Relaxed point defects in MgCa4S5 (R-3m)

Each is one defect in a periodic cell, named by the atoms that it adds and removes. Nearby atoms may have rearranged, and its site needn't be the most stable one. Unless it was free, the lattice is the bulk crystal's, which may come from another functional.

One S vacancy (Ca28Mg7S34, charge +1, atomic moments summing to 0.2 μB), loosely relaxed in r2SCAN:
69
Lattice="-7.9176 -6.8569 0 1.9794 -10.2853 0 0 -2.2856 16.1707" pbc="T T T"
Mg -3.994 -6.861 0
Mg -1.977 -3.424 0.005
Mg -3.796 -13.619 0.081
Mg -0.161 -6.762 0.088
Mg 0.001 -0.188 0.081
S -5.937 -12.615 1.344
S 0.041 -9.115 1.343
S -5.982 -5.689 1.341
S -1.95 -12.544 1.436
S -3.959 -9.141 1.407
S -2.017 -5.698 1.434
S 0.005 -2.322 1.44
Ca -5.94 -14.854 3.09
Ca -3.968 -11.418 3.102
Ca 0.007 -11.415 3.121
Ca -5.926 -7.994 3.104
Ca -1.98 -8.007 3.105
Ca -3.97 -4.567 3.123
Ca 0.001 -4.583 3.123
S -5.932 -17.137 4.746
S -3.967 -13.705 4.743
S -5.938 -10.284 4.744
S -1.982 -10.282 4.746
S -3.962 -6.858 4.749
S 0.001 -6.863 4.751
S -1.978 -3.423 4.757
Ca -3.959 -15.991 6.422
Ca -5.938 -12.566 6.425
Ca -1.982 -12.568 6.423
Ca -3.961 -9.144 6.425
Ca -0.002 -9.146 6.423
Ca -1.983 -5.711 6.42
Ca 0.006 -2.285 6.425
S -5.943 -14.855 8.083
S -1.979 -14.853 8.084
S -3.958 -11.427 8.084
S 0.002 -11.431 8.084
S -5.937 -7.991 8.085
S -1.98 -7.996 8.08
S -0.005 -4.572 8.082
Ca -5.94 -17.14 9.742
Ca -3.958 -13.713 9.734
Ca -5.942 -10.285 9.73
Ca -1.98 -10.281 9.733
Ca -3.956 -6.851 9.737
Ca -0.006 -6.856 9.738
Ca -1.977 -3.431 9.738
S -3.969 -16.003 11.43
S -5.938 -12.572 11.419
S -1.977 -12.569 11.418
S -3.964 -9.14 11.42
S 0.01 -9.148 11.43
S -1.981 -5.713 11.412
S 0.002 -2.272 11.432
Ca -5.94 -14.827 13.048
Ca -0.026 -11.441 13.047
Ca -5.915 -8.008 13.049
Ca -1.979 -14.865 13.061
Ca -3.959 -11.427 13.069
Ca -1.971 -7.993 13.059
Ca -0.011 -4.569 13.059
S -3.961 -13.733 14.748
S -5.958 -10.277 14.744
S -1.965 -10.279 14.748
S 0.015 -13.699 14.753
S 0.006 -6.871 14.756
S -3.969 -6.85 14.756
Mg -5.919 -12.597 16.168
Mg -1.966 -12.538 16.166

One Ca vacancy (Ca27Mg7S35, charge -2), relaxed in r2SCAN:
69
Lattice="-7.9176 -6.8569 0 1.9794 -10.2853 0 0 -2.2856 16.1707" pbc="T T T"
Mg -5.927 -10.298 0.036
Mg -1.974 -10.271 0.037
Mg -3.978 -6.86 0.032
Mg -1.977 -3.426 0.009
Mg -5.94 -17.083 0.094
Mg -4.007 -13.744 0.093
Mg 0.046 -6.878 0.094
S -5.935 -12.488 1.339
S -0.071 -9.183 1.338
S -5.869 -5.753 1.342
S -1.978 -12.582 1.413
S -3.96 -9.139 1.438
S -1.975 -5.703 1.413
S -0.013 -2.28 1.417
Ca -3.993 -11.492 3.091
Ca 0.037 -11.365 3.1
Ca -1.902 -7.994 3.091
Ca -5.977 -7.935 3.092
Ca -4.031 -4.565 3.101
Ca 0.03 -4.638 3.095
S -5.933 -10.287 4.747
S -1.975 -3.426 4.742
S -5.94 -17.211 4.814
S -3.898 -13.676 4.817
S -1.985 -10.274 4.751
S -3.964 -6.865 4.751
S -0.058 -6.819 4.82
Ca -3.994 -15.982 6.345
Ca -5.933 -12.606 6.348
Ca 0.032 -9.124 6.345
Ca -1.97 -12.564 6.402
Ca -3.963 -9.143 6.397
Ca -1.99 -5.707 6.4
Ca 0.003 -2.293 6.405
S -5.94 -14.856 8.093
S -1.983 -14.857 8.097
S -3.962 -11.419 8.097
S 0 -11.422 8.098
S -5.927 -7.994 8.094
S -1.982 -8.008 8.088
S 0.003 -4.576 8.095
Ca -5.936 -17.145 9.738
Ca -3.958 -13.714 9.735
Ca -5.945 -10.284 9.734
Ca -1.975 -10.282 9.739
Ca -3.957 -6.854 9.737
Ca -0.004 -6.859 9.737
Ca -1.975 -3.427 9.74
S -3.962 -16.002 11.41
S -5.934 -12.573 11.403
S -1.978 -12.568 11.404
S -3.966 -9.143 11.401
S 0.007 -9.143 11.411
S -1.98 -5.714 11.399
S 0.001 -2.281 11.417
Ca -1.978 -14.857 13.083
Ca -5.934 -14.85 13.098
Ca -3.956 -11.425 13.088
Ca -0.01 -11.427 13.098
Ca -5.931 -8.006 13.101
Ca -1.983 -8 13.081
Ca -0.002 -4.576 13.084
S -5.941 -17.143 14.739
S -3.933 -13.705 14.722
S 0.003 -13.728 14.717
S -5.947 -10.314 14.721
S -1.996 -10.265 14.725
S -0.016 -6.856 14.718
S -3.947 -6.844 14.721

One Mg vacancy (Ca28Mg6S35, charge -1, atomic moments summing to 0.6 μB), relaxed in r2SCAN:
69
Lattice="-7.9176 -6.8569 0 1.9794 -10.2853 0 0 -2.2856 16.1707" pbc="T T T"
Mg -3.971 -13.74 -0.001
Mg -1.937 -10.279 0.007
Mg 0.007 -6.897 0.014
S -5.932 -12.576 1.423
S -1.97 -12.554 1.429
S -3.976 -9.144 1.426
S -1.979 -5.698 1.418
S -5.822 -5.644 1.438
S -0.004 -2.41 1.432
S -0.117 -9.068 1.457
Ca -5.939 -14.897 3.004
Ca 0.033 -11.386 3.008
Ca -5.973 -7.972 3.006
Ca -3.96 -11.427 3.08
Ca -2.013 -7.982 3.094
Ca 0.01 -4.609 3.103
Ca -3.929 -4.541 3.1
S -5.936 -17.139 4.742
S -3.967 -13.71 4.76
S -5.935 -10.271 4.755
S -1.981 -10.288 4.76
S 0.003 -6.867 4.77
S -3.975 -6.847 4.768
S -1.965 -3.411 4.762
Ca -3.965 -15.993 6.407
Ca -5.938 -12.569 6.407
Ca -1.976 -12.565 6.409
Ca -3.96 -9.137 6.41
Ca -0.001 -9.149 6.406
Ca -1.977 -5.708 6.416
Ca 0.006 -2.278 6.407
S -5.941 -14.856 8.082
S -1.98 -14.854 8.081
S -3.962 -11.425 8.082
S 0.004 -11.428 8.082
S -5.941 -7.993 8.082
S -1.977 -7.996 8.081
S 0.005 -4.566 8.083
Ca -3.959 -13.712 9.749
Ca -5.944 -17.144 9.757
Ca -5.937 -10.272 9.759
Ca -1.979 -10.285 9.754
Ca -3.961 -6.856 9.756
Ca -0.001 -6.853 9.756
Ca -1.974 -3.429 9.756
S -3.973 -16.011 11.402
S -5.942 -12.555 11.393
S -1.961 -12.574 11.398
S -3.957 -9.133 11.405
S -0.003 -9.15 11.409
S -1.97 -5.711 11.405
S -0.004 -2.284 11.422
Ca -2.01 -14.881 13.063
Ca -5.948 -14.813 13.062
Ca -3.926 -11.44 13.069
Ca -1.978 -7.994 13.085
Ca 0.036 -11.447 13.159
Ca -5.972 -8.035 13.156
Ca 0.003 -4.525 13.161
S -5.933 -17.01 14.732
S -0.116 -13.777 14.726
S -3.958 -13.723 14.746
S -5.821 -10.352 14.708
S -1.963 -10.278 14.738
S -3.968 -6.868 14.735
S -0.007 -6.845 14.742
Mg -5.945 -12.526 16.15
Mg -4.003 -9.142 16.158
Mg -1.967 -5.68 16.165

One interstitial S atom (Ca28Mg7S36, charge -2), relaxed in r2SCAN:
71
Lattice="-7.9176 -6.8569 0 1.9794 -10.2853 0 0 -2.2856 16.1707" pbc="T T T"
Mg -4.07 -13.624 0.058
Mg -5.853 -10.254 0.071
Mg -2.053 -10.256 0.074
Mg -3.981 -6.966 0.068
Mg -0.065 -6.978 0.069
Mg -7.781 -6.823 0.064
S -6.087 -12.594 1.408
S -2.51 -12.299 1.372
S 0.074 -9.236 1.408
S -7.36 -8.832 1.371
S -2.02 -6.295 1.378
S -5.895 -5.591 1.404
S -3.945 -9.162 1.455
S -1.944 -3.386 1.814
Ca -3.902 -4.512 3.023
Ca -5.934 -14.854 3.093
Ca 0.027 -11.461 3.078
Ca -0.052 -4.547 3.073
Ca -4.114 -11.388 3.168
Ca -1.948 -8.146 3.175
Ca -5.81 -7.887 3.18
S -5.921 -17.115 4.813
S -3.977 -13.714 4.804
S -2 -10.343 4.844
S 0.012 -6.875 4.807
S -3.894 -6.831 4.844
S -5.975 -10.238 4.853
S -1.978 -3.423 5.019
Ca -3.94 -15.987 6.429
Ca -5.949 -12.565 6.427
Ca -0.003 -9.155 6.429
Ca -1.989 -12.59 6.461
Ca -3.954 -9.133 6.451
Ca -1.956 -5.709 6.461
Ca -0.012 -2.263 6.463
S -5.943 -14.856 8.104
S -1.987 -14.864 8.141
S -3.971 -11.428 8.116
S -0.001 -11.412 8.141
S -5.934 -7.985 8.121
S -1.97 -8.001 8.124
S 0.015 -4.575 8.14
Ca -5.937 -17.135 9.757
Ca -3.967 -13.713 9.753
Ca -5.935 -10.28 9.755
Ca -1.985 -10.289 9.751
Ca -0.001 -6.859 9.768
Ca -3.957 -6.85 9.764
Ca -1.975 -3.432 9.765
S -3.972 -15.989 11.402
S -5.944 -12.572 11.389
S -1.978 -12.575 11.384
S -0.007 -9.158 11.4
S -3.955 -9.134 11.385
S -1.982 -5.716 11.421
S 0.013 -2.279 11.398
Ca -3.958 -11.429 13.043
Ca -5.973 -14.861 13.075
Ca -2.018 -14.829 13.077
Ca 0.014 -11.453 13.077
Ca -5.93 -7.975 13.071
Ca -1.984 -8.044 13.081
Ca 0.035 -4.553 13.078
S -4.052 -13.681 14.65
S -5.864 -10.23 14.642
S -5.943 -17.146 14.728
S 0.004 -13.722 14.691
S -1.971 -10.379 14.654
S -0.014 -6.859 14.69
S -3.964 -6.848 14.678
Mg -1.995 -5.725 15.729

One interstitial S atom (Ca28Mg7S36, charge -1, atomic moments summing to 0.6 μB), relaxed in r2SCAN:
71
Lattice="-7.9176 -6.8569 0 1.9794 -10.2853 0 0 -2.2856 16.1707" pbc="T T T"
Mg -4.105 -13.705 0.049
Mg -5.806 -10.333 0.01
Mg -3.962 -6.975 0.048
Mg -2.01 -10.344 0.078
Mg -0.078 -6.958 0.065
Mg -7.818 -6.855 0.06
S -6.083 -12.598 1.42
S -2.474 -12.451 1.412
S 0.051 -9.23 1.447
S -7.316 -8.95 1.377
S -2.037 -6.088 1.406
S -5.891 -5.66 1.433
S -3.904 -9.178 1.45
S -1.73 -2.973 1.666
Ca -3.815 -4.445 2.965
Ca -5.914 -14.844 3.109
Ca -0.082 -4.534 3.066
Ca -4.106 -11.393 3.178
Ca -1.965 -8.073 3.162
Ca -5.797 -7.889 3.217
Ca -0.047 -11.31 3.29
S -5.915 -17.104 4.834
S -3.955 -13.71 4.792
S -5.991 -10.241 4.837
S 0.009 -6.859 4.791
S -3.894 -6.795 4.832
S -2.042 -10.284 4.873
S -1.99 -3.401 4.956
Ca -3.935 -15.967 6.44
Ca -5.946 -12.565 6.427
Ca -2.006 -12.582 6.47
Ca -3.983 -9.109 6.464
Ca -0.006 -9.119 6.463
Ca -1.955 -5.696 6.46
Ca -0.011 -2.268 6.478
S -5.941 -14.851 8.106
S -1.986 -14.86 8.136
S -3.978 -11.421 8.111
S -0.013 -11.414 8.12
S -5.94 -7.979 8.12
S -1.984 -7.993 8.122
S 0.01 -4.573 8.129
Ca -5.948 -17.144 9.748
Ca -1.989 -10.292 9.748
Ca -3.972 -13.712 9.753
Ca -5.947 -10.287 9.754
Ca -3.961 -6.854 9.767
Ca -0.004 -6.86 9.763
Ca -1.979 -3.434 9.76
S -3.979 -16.006 11.396
S -5.946 -12.582 11.399
S -1.983 -12.581 11.389
S -3.968 -9.154 11.381
S -0.005 -9.17 11.397
S -1.982 -5.725 11.421
S -0.004 -2.291 11.402
Ca -2.02 -14.852 13.049
Ca -1.991 -8.073 13.04
Ca -5.963 -14.885 13.062
Ca -0.004 -11.464 13.079
Ca -3.956 -11.44 13.053
Ca -5.949 -8.01 13.053
Ca 0.028 -4.571 13.072
S -5.95 -17.177 14.742
S -0.011 -13.75 14.706
S -4.019 -13.721 14.678
S -1.971 -10.364 14.703
S -5.88 -10.264 14.671
S -3.997 -6.894 14.665
S -0.013 -6.897 14.683
Mg -2.04 -5.84 15.652

One interstitial Ca atom (Ca29Mg7S35, charge +2), relaxed in r2SCAN:
71
Lattice="-7.9176 -6.8569 0 1.9794 -10.2853 0 0 -2.2856 16.1707" pbc="T T T"
Mg -4.053 -13.66 0.128
Mg -5.899 -10.226 0.147
Mg 0.002 -6.964 0.133
Mg -3.926 -6.918 0.147
Mg -7.825 -6.796 0.132
Mg -2.047 -10.28 0.15
Ca -1.977 -3.419 0.444
S -6.001 -12.555 1.465
S 0.014 -9.2 1.468
S -3.956 -9.142 1.523
S -5.895 -5.667 1.463
S -2.116 -12.495 1.581
S -1.977 -5.864 1.569
S 0.137 -2.201 1.578
Ca -5.938 -14.856 3.178
Ca -4.022 -11.407 3.243
Ca 0.006 -11.389 3.247
Ca -1.968 -8.054 3.241
Ca -5.888 -7.953 3.245
Ca -3.991 -4.586 3.244
Ca 0.027 -4.593 3.245
S -5.932 -17.122 4.84
S -3.979 -13.716 4.836
S 0.01 -6.872 4.836
S -1.979 -3.428 4.808
S -5.954 -10.267 4.86
S -1.986 -10.302 4.856
S -3.937 -6.848 4.86
Ca -3.955 -15.994 6.494
Ca -5.949 -12.572 6.49
Ca -1.981 -12.587 6.482
Ca -3.953 -9.134 6.494
Ca -0.004 -9.139 6.494
Ca -1.969 -5.712 6.493
Ca -0.009 -2.28 6.486
S -5.944 -14.853 8.135
S -3.96 -11.429 8.116
S -0.004 -11.436 8.129
S -5.935 -7.999 8.132
S -1.979 -7.981 8.168
S -3.942 -4.578 8.161
S -0.016 -4.574 8.16
Ca -5.939 -17.144 9.733
Ca -3.96 -13.703 9.727
Ca -5.935 -10.293 9.727
Ca -1.988 -10.293 9.727
Ca -3.984 -6.865 9.779
Ca 0.022 -6.865 9.781
Ca -1.98 -3.404 9.78
S -4.011 -15.991 11.422
S -5.883 -12.59 11.437
S -1.992 -12.516 11.435
S -4.004 -9.18 11.427
S 0.018 -9.19 11.418
S 0.03 -2.245 11.422
S -1.982 -5.715 11.522
Ca -2.316 -14.658 13.01
Ca -1.987 -8.394 13.007
Ca 0.341 -4.379 13.014
Ca -5.994 -14.875 13.098
Ca 0.038 -11.463 13.097
Ca -3.959 -11.423 13.135
Ca -5.926 -7.947 13.096
Mg -1.983 -5.713 13.853
S 0.004 -13.773 14.699
S -3.909 -6.819 14.701
S -0.059 -6.827 14.698
S -5.939 -17.146 14.803
S -4.052 -13.691 14.844
S -1.958 -10.376 14.846
S -5.869 -10.218 14.846

S in place of one Ca atom (Ca27Mg7S36, charge +2), loosely relaxed in r2SCAN:
70
Lattice="-7.9176 -6.8569 0 1.9794 -10.2853 0 0 -2.2856 16.1707" pbc="T T T"
Mg -1.978 -3.423 0.032
S -1.977 -12.539 1.416
S -3.964 -9.147 1.398
S -2.007 -5.736 1.415
S 0.033 -2.295 1.416
S -4.302 -15.796 1.623
S -5.942 -12.98 1.637
S 0.355 -8.929 1.631
S -5.944 -14.847 2.723
Ca -3.922 -11.435 3.174
Ca 0.039 -11.438 3.165
Ca -5.959 -8.018 3.176
Ca -1.992 -7.969 3.174
Ca -0.032 -4.589 3.166
Ca -3.965 -4.536 3.166
S -5.935 -17.136 4.726
S -3.968 -13.713 4.72
S -5.937 -10.3 4.735
S -1.966 -10.28 4.739
S 0.017 -6.868 4.709
S -3.967 -6.85 4.741
S -1.98 -3.426 4.758
Ca -3.978 -15.985 6.397
Ca -5.938 -12.594 6.402
Ca -1.985 -12.568 6.436
Ca -3.957 -9.143 6.434
Ca 0.024 -9.134 6.4
Ca -1.975 -5.72 6.433
Ca 0.009 -2.282 6.435
S -5.937 -14.857 8.085
S -3.96 -11.429 8.077
S 0.004 -11.429 8.078
S -5.932 -7.994 8.079
S -1.975 -8.001 8.077
S -3.96 -4.573 8.076
S 0.001 -4.576 8.076
Ca -5.937 -17.142 9.722
Ca -3.962 -13.712 9.724
Ca -5.936 -10.288 9.721
Ca -1.976 -10.29 9.722
Ca -3.955 -6.852 9.726
Ca 0.001 -6.856 9.725
Ca -1.979 -3.433 9.723
S -3.957 -15.985 11.415
S -5.949 -12.562 11.433
S -1.979 -12.586 11.431
S -3.945 -9.139 11.425
S -0.012 -9.147 11.416
S 0.01 -2.296 11.413
S -1.974 -5.714 11.45
Ca -5.969 -14.873 13.016
Ca -1.987 -14.874 13.046
Ca -3.959 -11.427 12.999
Ca 0.031 -11.446 13.017
Ca -5.934 -7.964 13.012
Ca -1.967 -8 13.046
Ca -0.007 -4.558 13.05
S -5.937 -17.142 14.765
S -4.092 -13.743 14.781
S -0.036 -13.677 14.826
S -1.892 -10.387 14.78
S -5.891 -10.154 14.779
S -3.97 -6.904 14.825
S 0.048 -6.845 14.826
Mg -2.216 -12.747 16.045
Mg -5.972 -12.279 16.041
Mg -3.695 -9.256 16.044
Mg -3.918 -16.009 16.081
Mg -0.025 -9.108 16.079
Mg -0.015 -2.311 16.08

S in place of one Ca atom (Ca27Mg7S36, charge -2), relaxed in r2SCAN:
70
Lattice="-7.9176 -6.8569 0 1.9794 -10.2853 0 0 -2.2856 16.1707" pbc="T T T"
Mg -5.911 -10.267 0.04
Mg -7.558 -6.941 0.033
Mg -1.976 -3.41 0.004
Mg -3.995 -13.763 0.133
Mg -3.868 -6.809 0.056
Mg 0.155 -6.722 0.187
S 0.065 -9.824 0.717
S -2.006 -12.595 1.424
S -5.832 -12.366 1.359
S -5.788 -5.776 1.377
S -1.959 -5.616 1.444
S 0.086 -2.31 1.441
S -3.887 -9.105 1.463
S 0.427 -8.376 2.18
Ca -3.949 -11.457 3.145
Ca 0.087 -11.271 3.081
Ca 0.075 -4.608 3.135
Ca -4.014 -4.517 3.143
Ca -5.954 -7.932 3.152
Ca -2.006 -7.873 3.207
S -1.958 -3.375 4.746
S -5.896 -10.259 4.796
S -1.963 -10.231 4.772
S -3.979 -6.809 4.825
S -5.903 -17.208 4.869
S -3.89 -13.649 4.852
S -0.068 -6.735 4.914
Ca -3.992 -15.947 6.394
Ca -5.916 -12.574 6.393
Ca -1.947 -12.532 6.417
Ca -3.942 -9.118 6.443
Ca 0.054 -9.09 6.36
Ca 0.014 -2.284 6.436
Ca -1.989 -5.645 6.456
S -5.926 -14.839 8.122
S -1.974 -14.824 8.13
S -3.943 -11.399 8.121
S 0.015 -11.403 8.118
S -5.92 -7.983 8.121
S -1.964 -7.99 8.108
S 0.022 -4.553 8.141
Ca -3.947 -6.847 9.741
Ca -5.933 -17.139 9.76
Ca -3.94 -13.695 9.752
Ca -5.925 -10.267 9.762
Ca -1.955 -10.271 9.761
Ca 0.013 -6.864 9.754
Ca -1.961 -3.409 9.769
S -3.962 -16.002 11.399
S -5.914 -12.575 11.403
S -1.951 -12.557 11.426
S 0.016 -9.161 11.448
S -3.944 -9.127 11.415
S -1.965 -5.733 11.384
S 0.011 -2.274 11.447
Ca -1.989 -14.899 13.041
Ca -5.931 -14.861 13.093
Ca -3.92 -11.413 13.059
Ca -5.917 -7.986 13.093
Ca -1.964 -8 13.105
Ca 0.016 -4.61 13.054
Ca 0.018 -11.458 13.211
S -0.019 -13.903 14.613
S -3.95 -13.698 14.677
S -5.897 -10.331 14.693
S -3.947 -6.861 14.722
S 0.018 -6.86 14.734
S -5.874 -17.108 14.777
S -1.998 -10.254 14.768
Mg -2.222 -12.665 16.146

S in place of one Ca atom (Ca27Mg7S36, charge -4), loosely relaxed in r2SCAN:
70
Lattice="-7.9176 -6.8569 0 1.9794 -10.2853 0 0 -2.2856 16.1707" pbc="T T T"
Mg -3.979 -13.785 0.147
Mg 1.956 -10.272 0.138
Mg -3.853 -6.861 0.068
Mg 0.443 -7.103 0.544
S -5.695 -12.109 1.041
S -0.301 -9.569 1.065
S -5.819 -5.809 1.328
S -1.987 -12.68 1.4
S -3.9 -9.071 1.438
S -1.929 -5.688 1.384
S 0.017 -2.278 1.415
S 1.119 -7.499 2.782
Ca -3.955 -11.506 3.064
Ca 0.067 -11.399 3.082
Ca -5.934 -7.969 3.096
Ca -1.554 -7.989 3.087
Ca 0.232 -4.944 3.099
Ca -3.97 -4.616 3.102
S -5.882 -10.321 4.765
S -1.94 -10.281 4.756
S -3.95 -6.881 4.777
S -1.955 -3.442 4.754
S -5.912 -17.275 4.858
S -3.831 -13.683 4.858
S -0.217 -6.72 5.315
Ca -3.995 -15.992 6.333
Ca -5.909 -12.616 6.385
Ca -1.937 -12.55 6.401
Ca -3.927 -9.145 6.383
Ca 0.047 -9.133 6.379
Ca 0.018 -2.354 6.395
Ca -2.139 -5.623 6.527
S -5.915 -14.873 8.127
S -3.953 -11.414 8.114
S 0.012 -11.428 8.116
S -5.929 -8.001 8.089
S -2.043 -14.816 8.174
S -2.032 -8.026 8.153
S -0.001 -4.537 8.178
Ca -5.938 -17.144 9.747
Ca -5.946 -10.265 9.743
Ca -3.988 -6.858 9.748
Ca -0.015 -6.876 9.717
Ca -3.981 -13.698 9.766
Ca -1.975 -10.277 9.755
Ca -1.977 -3.408 9.767
S -1.987 -5.736 11.341
S -3.994 -16.003 11.413
S -5.957 -12.578 11.366
S -1.972 -12.554 11.378
S 0.01 -9.151 11.425
S -3.981 -9.119 11.39
S -0.004 -2.243 11.421
Ca -1.958 -14.883 13.024
Ca -3.977 -11.406 13.018
Ca -0.012 -4.57 13.023
Ca -5.937 -7.983 13.115
Ca -1.976 -7.994 13.11
Ca -5.971 -14.832 13.156
Ca -0.042 -11.436 13.173
S -3.881 -13.677 14.536
S 0.004 -13.824 14.588
S -2.091 -10.281 14.63
S -0.037 -6.764 14.633
S -5.96 -10.276 14.655
S -3.961 -6.84 14.691
S -5.932 -17.159 14.788
Mg -2.193 -12.675 16.077
Mg -5.922 -12.306 16.128
Mg -1.925 -5.736 16.158

S in place of one Ca atom (Ca27Mg7S36, charge +1, atomic moments summing to 0.7 μB), relaxed in r2SCAN:
70
Lattice="-7.9176 -6.8569 0 1.9794 -10.2853 0 0 -2.2856 16.1707" pbc="T T T"
Mg -3.887 -6.85 0.003
Mg -1.96 -3.409 0.023
S -5.805 -5.788 1.325
S -1.957 -12.553 1.419
S -3.954 -9.212 1.409
S -1.937 -5.731 1.425
S 0.052 -2.305 1.409
S -5.943 -12.981 1.593
S 0.352 -8.926 1.592
S -6.196 -14.702 2.742
Ca -5.955 -7.964 3.133
Ca -4.012 -4.567 3.129
Ca -3.918 -11.456 3.179
Ca 0.05 -11.449 3.162
Ca -2.013 -7.966 3.157
Ca -0.031 -4.572 3.168
S -5.935 -10.294 4.736
S -1.956 -10.264 4.739
S -5.952 -17.17 4.764
S -3.946 -13.69 4.777
S -3.97 -6.853 4.765
S -0.074 -6.823 4.815
S -1.992 -3.434 4.758
Ca -4.002 -15.982 6.387
Ca -5.933 -12.581 6.407
Ca -1.987 -12.562 6.431
Ca -3.966 -9.141 6.43
Ca 0.027 -9.145 6.413
Ca 0 -2.281 6.43
Ca -2.022 -5.69 6.468
S -5.943 -14.847 8.095
S -2.005 -14.846 8.096
S -3.964 -11.42 8.09
S -0.006 -11.428 8.095
S -5.937 -7.993 8.085
S -1.983 -8.001 8.084
S -0.004 -4.572 8.09
Ca -5.941 -17.139 9.725
Ca -3.968 -13.703 9.739
Ca -5.944 -10.281 9.73
Ca -1.981 -10.284 9.732
Ca -3.962 -6.852 9.729
Ca -0.009 -6.856 9.734
Ca -1.985 -3.428 9.733
S -3.959 -15.986 11.408
S -5.954 -12.567 11.419
S -1.974 -12.574 11.429
S -0.007 -9.152 11.417
S -3.951 -9.14 11.415
S -1.983 -5.711 11.433
S -0.006 -2.28 11.413
Ca -5.96 -14.872 13.03
Ca -3.956 -11.436 13.014
Ca -5.93 -7.969 13.017
Ca -1.966 -8.009 13.049
Ca -0.021 -4.556 13.045
Ca -1.982 -14.851 13.054
Ca 0.011 -11.435 13.065
S -5.911 -10.242 14.664
S -3.902 -6.848 14.72
S -5.935 -17.141 14.757
S -4.083 -13.775 14.79
S -0.016 -13.651 14.848
S -1.964 -10.351 14.809
S 0.046 -6.841 14.801
Mg -5.948 -12.296 16.033
Mg -3.85 -16.166 16.131
Mg -2.23 -12.742 16.053
Mg -7.76 -9.133 16.122
Mg -0.08 -9.092 16.06

S in place of one Ca atom (Ca27Mg7S36, charge -1, atomic moments summing to 0.7 μB), loosely relaxed in r2SCAN:
70
Lattice="-7.9176 -6.8569 0 1.9794 -10.2853 0 0 -2.2856 16.1707" pbc="T T T"
Mg -5.902 -10.255 0.017
Mg -7.627 -6.964 0.011
Mg -3.902 -6.816 0.044
Mg 0.047 -6.604 0.006
Mg -1.992 -3.394 0.014
Mg -3.982 -13.789 0.088
S 0.105 -9.655 1.064
S -5.871 -12.435 1.331
S -1.968 -12.572 1.429
S -3.903 -9.134 1.445
S -5.818 -5.782 1.356
S -1.966 -5.64 1.426
S 0.061 -2.335 1.428
S 0.641 -8.127 2.299
Ca -3.954 -11.472 3.138
Ca -5.961 -7.947 3.135
Ca -4.039 -4.551 3.133
Ca 0.067 -4.629 3.136
Ca 0.079 -11.489 3.197
Ca -1.992 -7.904 3.167
S -1.941 -10.251 4.74
S -5.928 -17.221 4.837
S -3.894 -13.662 4.836
S -5.9 -10.278 4.779
S -3.969 -6.84 4.795
S -1.963 -3.459 4.776
S -0.062 -6.778 4.906
Ca -3.993 -15.964 6.382
Ca -5.909 -12.587 6.398
Ca -1.958 -12.557 6.432
Ca -3.939 -9.135 6.432
Ca 0.052 -9.121 6.386
Ca 0.021 -2.301 6.443
Ca -1.997 -5.692 6.477
S -5.924 -14.847 8.116
S -1.979 -14.841 8.125
S -3.942 -11.408 8.111
S 0.015 -11.415 8.113
S -5.917 -7.988 8.106
S -1.967 -8.006 8.109
S 0.022 -4.565 8.13
Ca -5.924 -17.134 9.747
Ca -3.949 -6.851 9.743
Ca 0.013 -6.858 9.749
Ca -3.944 -13.7 9.75
Ca -5.922 -10.271 9.752
Ca -1.959 -10.276 9.752
Ca -1.963 -3.414 9.755
S -3.95 -15.995 11.415
S -5.919 -12.564 11.41
S -1.954 -12.557 11.425
S -3.945 -9.13 11.42
S 0.015 -9.145 11.433
S -1.967 -5.712 11.401
S 0.014 -2.264 11.43
Ca 0.007 -4.562 13.045
Ca -5.923 -14.851 13.074
Ca -1.966 -14.862 13.062
Ca -3.921 -11.413 13.057
Ca 0.019 -11.425 13.129
Ca -5.921 -7.981 13.085
Ca -1.977 -7.99 13.075
S -0.001 -13.756 14.722
S -3.95 -13.699 14.703
S -5.896 -10.322 14.698
S -3.945 -6.838 14.724
S 0 -6.814 14.699
S -5.925 -17.126 14.781
S -1.948 -10.252 14.795
Mg -2.157 -12.635 16.131

S in place of one Ca atom (Ca27Mg7S36, charge -3, atomic moments summing to 0.6 μB), relaxed in r2SCAN:
70
Lattice="-7.9176 -6.8569 0 1.9794 -10.2853 0 0 -2.2856 16.1707" pbc="T T T"
Mg -3.902 -6.872 0.041
Mg -3.922 -13.776 0.071
Mg -7.909 -6.875 0.06
Mg 0.338 -7.041 0.55
S -5.734 -12.257 1.095
S -0.187 -9.454 1.14
S -5.848 -5.783 1.336
S -1.956 -12.642 1.397
S -3.916 -9.111 1.436
S -1.935 -5.709 1.384
S 0.022 -2.296 1.418
Ca -3.954 -11.511 3.068
Ca 0.064 -11.406 3.09
Ca -5.942 -7.959 3.091
Ca -1.71 -7.999 3.092
S 0.991 -7.336 3.098
Ca 0.134 -4.762 3.098
Ca -3.989 -4.598 3.09
S -1.952 -3.452 4.748
S -5.92 -17.265 4.845
S -5.887 -10.32 4.76
S -1.945 -10.286 4.755
S -3.94 -6.879 4.757
S -3.827 -13.684 4.85
S -0.206 -6.765 5.237
Ca -3.99 -15.999 6.333
Ca -5.895 -12.616 6.373
Ca -1.935 -12.557 6.407
Ca 0.044 -9.172 6.394
Ca -3.931 -9.145 6.386
Ca 0.024 -2.342 6.4
Ca -2.122 -5.637 6.514
S -5.917 -14.875 8.105
S -3.951 -11.419 8.096
S 0.017 -11.436 8.112
S -5.924 -8.006 8.082
S -2.012 -8.026 8.13
S 0.004 -4.559 8.139
S -2.033 -14.829 8.15
Ca -5.927 -17.146 9.744
Ca -5.939 -10.278 9.735
Ca -3.977 -6.863 9.743
Ca -0.005 -6.874 9.718
Ca -3.974 -13.704 9.757
Ca -1.975 -10.284 9.751
Ca -1.972 -3.423 9.756
S -1.982 -5.737 11.35
S -3.979 -16.004 11.405
S -5.949 -12.582 11.368
S -1.964 -12.564 11.375
S 0.013 -9.15 11.409
S -3.972 -9.127 11.387
S 0.001 -2.258 11.405
Ca -1.957 -14.874 13.027
Ca -3.967 -11.418 13.02
Ca -0.007 -4.571 13.024
Ca -5.957 -14.846 13.139
Ca -0.025 -11.421 13.145
Ca -5.937 -7.992 13.099
Ca -1.963 -8.006 13.103
S 0.011 -13.791 14.623
S -3.879 -13.682 14.593
S -0.02 -6.772 14.648
S -5.949 -10.295 14.678
S -2.08 -10.295 14.654
S -3.949 -6.842 14.693
S -5.928 -17.158 14.776
Mg -2.097 -12.618 16.092
Mg -5.922 -12.423 16.11
Mg -1.925 -5.731 16.143
